Relaxed structures: CdS0.75Te0.25/In0.5Ga0.5As on InP(110)

Each layer is strained to the substrate's lattice, and an alloy is one quasirandom cell.

A superlattice of the two layers (As32Cd32Ga16In16S24Te8), relaxed in r2SCAN:
128
Lattice="8.3226 0 0 0 11.77 0 0 0 34.0394" pbc="T T T"
Cd 4.176 11.648 0.938
S 6.231 4.258 0.963
Cd 8.309 5.83 1.033
Cd 4.168 5.864 1.019
S 6.232 10.108 1.035
S 2.092 10.153 1.018
Cd 8.309 11.643 0.991
S 2.085 4.334 1.179
Cd 6.256 2.605 2.924
S 4.121 1.254 3.073
S 0.04 1.224 3.156
Cd 2.068 2.755 3.202
S 0.023 7.266 3.151
S 4.14 7.267 3.169
Cd 2.073 8.745 3.171
Cd 6.251 8.684 3.213
Te 6.262 4.155 5.222
Cd 0.131 5.827 5.199
Cd 4.022 5.773 5.203
Cd 4.171 11.605 5.155
S 2.052 4.183 5.307
S 2.043 10.222 5.252
S 6.282 10.21 5.265
Cd 8.316 11.75 5.372
Cd 6.233 9.037 7.528
Cd 2.096 9.058 7.51
Te 4.13 1.235 7.563
S 0.04 1.272 7.584
Cd 1.96 2.968 7.555
Te 0.015 7.239 7.573
Te 4.151 7.219 7.563
Cd 6.375 2.846 7.675
Cd 0.016 11.663 9.737
S 2.059 4.21 9.795
S 6.262 4.228 9.79
S 2.045 10.159 9.793
S 6.279 10.167 9.816
Cd 0.008 5.706 9.896
Cd 4.151 5.667 9.876
Cd 4.15 11.525 9.914
Cd 6.254 2.612 11.733
S 0.034 1.24 11.884
S 4.124 1.276 11.918
Cd 2.06 2.75 11.877
S 4.144 7.246 11.882
S 0.02 7.25 11.895
Cd 2.071 8.727 11.887
Cd 6.255 8.692 11.92
Cd 4.024 5.742 13.919
Cd 0.134 5.804 13.949
Te 6.265 4.14 14.038
S 2.054 4.162 13.997
S 2.052 10.22 13.965
S 6.273 10.205 13.995
Cd 4.17 11.6 13.992
Cd 8.315 11.716 14.086
Te 4.147 7.288 16.229
Te 0.014 7.37 16.248
S 0.055 1.251 16.328
Cd 1.963 3.005 16.283
Cd 2.123 9.186 16.289
Cd 6.2 9.158 16.329
Te 4.147 1.238 16.438
Cd 6.408 2.853 16.501
As 2.048 4.415 18.479
In 8.316 0.066 18.627
As 6.267 4.384 18.57
As 2.164 10.415 18.561
As 6.15 10.361 18.649
In 4.169 5.892 18.665
In 8.306 5.96 18.673
Ga 4.16 11.743 18.78
In 2.111 3.03 20.682
As 8.212 7.597 20.682
In 2.104 8.983 20.737
Ga 6.208 8.998 20.706
As 4.158 1.412 20.757
As 8.32 1.518 20.804
In 6.206 3.03 20.781
As 4.264 7.478 20.767
As 2.19 4.67 22.73
Ga 4.188 0.064 22.815
Ga 8.283 0.073 22.783
Ga 4.196 6.083 22.796
In 8.286 6.064 22.796
As 6.233 10.413 22.763
As 6.127 4.56 22.909
As 2.076 10.522 22.874
As 8.215 1.601 24.708
As 4.158 7.6 24.733
As 4.258 1.492 24.83
In 2.111 3.027 24.773
Ga 6.199 3.01 24.813
As 0.002 7.708 24.827
Ga 2.11 9.02 24.812
Ga 6.211 9.004 24.805
Ga 4.195 0.058 26.848
As 6.24 4.418 26.815
As 2.184 10.429 26.813
In 8.291 0.081 26.858
As 2.074 4.533 26.907
In 4.194 6.049 26.863
In 8.281 6.057 26.856
As 6.139 10.329 26.902
As 4.16 1.368 28.935
As 8.216 7.614 28.949
In 2.124 3.017 29.033
In 6.207 2.997 29.022
In 2.116 9.012 29.03
Ga 6.204 9.002 29.008
As 0.009 1.479 29.079
As 4.268 7.489 29.066
Ga 4.192 0.079 31.03
Ga 8.288 0.094 31.091
As 6.149 4.569 31.136
As 2.189 4.685 31.065
Ga 4.206 6.091 31.083
In 8.293 6.089 31.054
As 6.242 10.422 31.059
As 2.078 10.526 31.193
As 4.267 1.539 32.99
As 8.214 1.568 33.045
Ga 6.224 3.002 33.015
Ga 6.237 8.911 33.039
In 2.095 2.989 33.053
As 4.167 7.542 33.054
Ga 2.091 8.917 33.064
As 0.002 7.607 33.16
